Relaxed structures from a DFT study of the Σ57 (871)[-111] symmetric tilt grain boundary in fcc Rh

They can include metastable forms and reference structures, such as a clean host or a free molecule. Learned potentials proposed many of the starting structures, and made any amorphous part.

The cleaved cell (Rh132, net moment 15.1 μB), relaxed in r2SCAN under constraints:
132
Lattice="6.5829 0 0 0 11.7143 0 0 0 36.9847" pbc="T T F"
Rh 4.431 2.343 6.822
Rh 0.033 0.836 6.95
Rh 2.211 11.003 7.048
Rh 4.404 9.418 7.168
Rh 0.004 7.826 7.35
Rh 2.171 6.271 7.626
Rh 4.347 4.74 7.797
Rh 0.003 3.236 7.988
Rh 2.214 1.723 8.087
Rh 4.407 0.141 8.179
Rh 0.022 10.305 8.275
Rh 2.204 8.761 8.414
Rh 4.382 7.21 8.598
Rh 6.556 5.671 8.92
Rh 2.162 4.135 9.166
Rh 4.373 2.62 9.378
Rh 0.012 1.088 9.516
Rh 2.21 11.257 9.615
Rh 4.399 9.718 9.726
Rh 6.579 8.163 9.888
Rh 2.167 6.605 10.17
Rh 4.389 5.093 10.388
Rh 6.581 3.56 10.651
Rh 2.195 2.013 10.807
Rh 4.389 0.471 10.896
Rh 0.008 10.63 10.98
Rh 2.191 9.066 11.114
Rh 4.383 7.536 11.268
Rh 6.569 5.983 11.622
Rh 2.191 4.469 11.908
Rh 4.392 2.944 12.064
Rh 0.004 1.406 12.195
Rh 4.387 10.008 12.339
Rh 2.199 11.575 12.274
Rh 0.017 8.45 12.48
Rh 2.179 6.9 12.859
Rh 4.372 5.361 13.15
Rh 0.003 3.846 13.35
Rh 2.206 2.341 13.507
Rh 4.393 0.801 13.571
Rh 6.578 10.943 13.622
Rh 2.198 9.372 13.707
Rh 4.426 7.841 13.814
Rh 6.553 6.238 14.39
Rh 2.2 4.792 14.679
Rh 4.399 3.252 14.837
Rh 2.19 0.126 14.928
Rh 0.002 1.702 14.903
Rh 6.571 8.724 15.02
Rh 4.379 10.278 14.951
Rh 4.377 0.96 16.25
Rh 2.19 2.545 16.25
Rh 0.018 4.161 16.25
Rh 4.342 5.487 16.25
Rh 1.718 6.916 16.25
Rh 4.165 7.956 16.25
Rh 2.169 9.536 16.25
Rh 6.569 11.11 16.25
Rh 6.571 8.724 17.481
Rh 4.379 10.278 17.55
Rh 2.19 0.126 17.572
Rh 0.002 1.702 17.598
Rh 4.399 3.252 17.664
Rh 2.2 4.792 17.822
Rh 6.553 6.238 18.111
Rh 4.426 7.841 18.686
Rh 2.198 9.372 18.794
Rh 4.393 0.801 18.929
Rh 6.578 10.943 18.879
Rh 2.206 2.341 18.994
Rh 0.003 3.846 19.151
Rh 4.372 5.361 19.351
Rh 2.179 6.9 19.641
Rh 0.017 8.45 20.02
Rh 4.387 10.008 20.162
Rh 2.199 11.575 20.227
Rh 0.004 1.406 20.306
Rh 4.392 2.944 20.437
Rh 2.191 4.469 20.593
Rh 6.569 5.983 20.878
Rh 4.383 7.536 21.232
Rh 2.191 9.066 21.387
Rh 0.008 10.63 21.521
Rh 4.389 0.471 21.605
Rh 2.195 2.013 21.694
Rh 6.581 3.56 21.849
Rh 4.389 5.093 22.113
Rh 2.179 6.602 22.324
Rh 0.004 8.158 22.614
Rh 4.401 9.716 22.774
Rh 2.208 11.268 22.893
Rh 0.005 1.092 23.013
Rh 4.39 2.626 23.165
Rh 2.184 4.15 23.324
Rh 6.57 5.685 23.56
Rh 4.379 7.238 23.831
Rh 2.195 8.782 24.004
Rh 0.009 10.329 24.176
Rh 4.395 0.16 24.306
Rh 2.205 1.704 24.442
Rh 6.581 3.238 24.592
Rh 4.379 4.778 24.788
Rh 2.181 6.317 24.982
Rh 6.574 7.86 25.233
Rh 4.392 9.419 25.404
Rh 2.198 10.953 25.54
Rh 0.008 0.792 25.681
Rh 4.4 2.339 25.839
Rh 2.189 3.867 25.988
Rh 6.571 5.408 26.205
Rh 4.38 6.946 26.445
Rh 2.196 8.493 26.62
Rh 0.008 10.033 26.811
Rh 4.395 11.569 26.958
Rh 2.203 1.41 27.092
Rh 6.581 2.941 27.268
Rh 4.385 4.458 27.496
Rh 2.174 5.999 27.623
Rh 6.55 7.535 27.926
Rh 4.378 9.071 28.124
Rh 2.211 10.615 28.261
Rh 0.013 0.459 28.404
Rh 4.409 2.031 28.538
Rh 2.235 3.557 28.698
Rh 6.563 5.087 28.864
Rh 4.36 6.562 29.042
Rh 2.153 8.126 29.224
Rh 0.01 9.724 29.365
Rh 4.4 11.297 29.518
Rh 2.216 1.127 29.648
Rh 0.049 2.655 29.824
Rh 2.16 5.692 30.162
